Relaxed point defects in CdGeAs2 (I-42d)

Each is one defect in a periodic cell, named by the atoms that it adds and removes. Nearby atoms may have rearranged, and its site needn't be the most stable one. Unless it was free, the lattice is the bulk crystal's, which may come from another functional.

One interstitial Cu atom (As24Cd12CuGe12, charge -1), loosely relaxed in r2SCAN:
49
Lattice="2.9909 -8.9726 -5.6466 2.9909 8.9726 -5.6466 8.9726 -2.9909 5.6466" pbc="T T T"
Cd 6.117 -0.197 -11.048
Cd 5.799 -3.118 -8.491
Ge 9.002 -0.02 -8.457
As 4.584 1.26 -7.167
As 4.393 -4.842 -7.054
As 7.42 -1.364 -7.136
Cd 3.171 2.867 -5.783
Ge 6.015 -5.979 -5.655
Cd 3.041 -3.054 -5.661
Ge 6.027 -0.011 -5.675
Cd 8.913 -2.922 -5.637
Ge 11.912 -0.089 -5.536
As 13.173 -4.554 -4.261
As 4.699 -1.517 -4.26
As 4.605 4.555 -4.341
As 4.723 -7.471 -4.199
As 7.356 -4.507 -4.208
As 7.306 1.54 -4.244
As 10.526 -1.475 -4.104
Cd 9.067 -6.029 -2.853
Cd 3.041 -5.934 -2.865
Ge 11.956 -3.021 -2.853
Cd 3.097 0.058 -2.866
Ge 5.944 3.111 -2.92
Ge 6.038 -2.99 -2.82
Ge 11.992 2.99 -2.79
Cd 8.915 0.072 -2.709
As 7.336 4.667 -1.71
As 1.571 -1.624 -1.455
As 7.555 -7.7 -1.405
As 4.544 -4.32 -1.406
As 10.514 -4.341 -1.398
As 4.549 1.735 -1.446
As 10.332 1.84 -1.366
As 7.474 -1.67 -1.336
As 10.366 -10.615 -1.005
Ge 8.64 3.262 -0.205
Cd 6.061 -6.009 -0.008
Ge 3.046 -2.951 -0.046
Ge 9.033 -2.999 -0.002
Cd 6.084 0.166 0.025
Cu 9.987 0.813 0.807
As 4.347 -1.367 1.3
As 10.284 -7.486 1.425
As 7.691 -4.478 1.419
As 7.833 1.516 1.412
As 10.246 -1.483 1.501
Cd 6.072 -2.811 2.67
Ge 8.633 -0.259 3.055

One interstitial Cu atom (As24Cd12CuGe12, atomic moments summing to 0.6 μB), loosely relaxed in r2SCAN:
49
Lattice="2.9909 -8.9726 -5.6466 2.9909 8.9726 -5.6466 8.9726 -2.9909 5.6466" pbc="T T T"
Cd 6.051 -0.067 -11.169
Cd 5.884 -3.045 -8.498
As 4.563 1.273 -7.151
As 7.447 -1.345 -7.113
As 4.471 -4.727 -7.026
Cd 3.158 2.893 -5.755
Ge 6.008 -0.016 -5.674
Ge 6.028 -5.967 -5.635
Cd 3.019 -3.025 -5.624
Cd 8.922 -2.942 -5.642
Ge 11.919 -0.049 -5.574
As 13.229 -4.501 -4.252
As 7.297 1.522 -4.254
As 4.623 4.532 -4.303
As 4.708 -7.461 -4.22
As 7.356 -4.492 -4.195
As 4.696 -1.514 -4.245
As 10.562 -1.485 -4.159
Cd 3.042 -5.945 -2.853
Ge 5.956 3.058 -2.897
Ge 5.997 -8.981 -2.824
Cd 9.02 -5.986 -2.778
Ge 6.017 -2.997 -2.814
Ge 11.945 -3.006 -2.845
Cd 3.105 0.009 -2.807
Cd 8.909 0.03 -2.777
As 7.369 4.521 -1.587
As 7.515 -7.681 -1.401
As 4.519 -4.314 -1.4
As 10.512 -4.326 -1.379
As 7.475 -1.672 -1.363
As 1.535 -1.632 -1.427
As 4.53 1.724 -1.428
As 10.377 1.753 -1.415
As 10.395 -10.454 -1.201
Ge 8.806 3.176 -0.134
Cd 6.026 -5.997 -0.002
Ge 3.018 -2.963 -0.032
Ge 8.993 -3.007 -0.001
Cd 6.022 0.082 0.004
Cu 9.853 0.729 0.749
As 4.328 -1.426 1.35
As 10.292 -7.49 1.425
As 7.668 -4.492 1.426
As 7.709 1.537 1.395
As 10.295 -1.535 1.478
Cd 6.013 -2.901 2.727
Ge 9.011 -5.978 2.837
Ge 8.851 -0.124 2.988
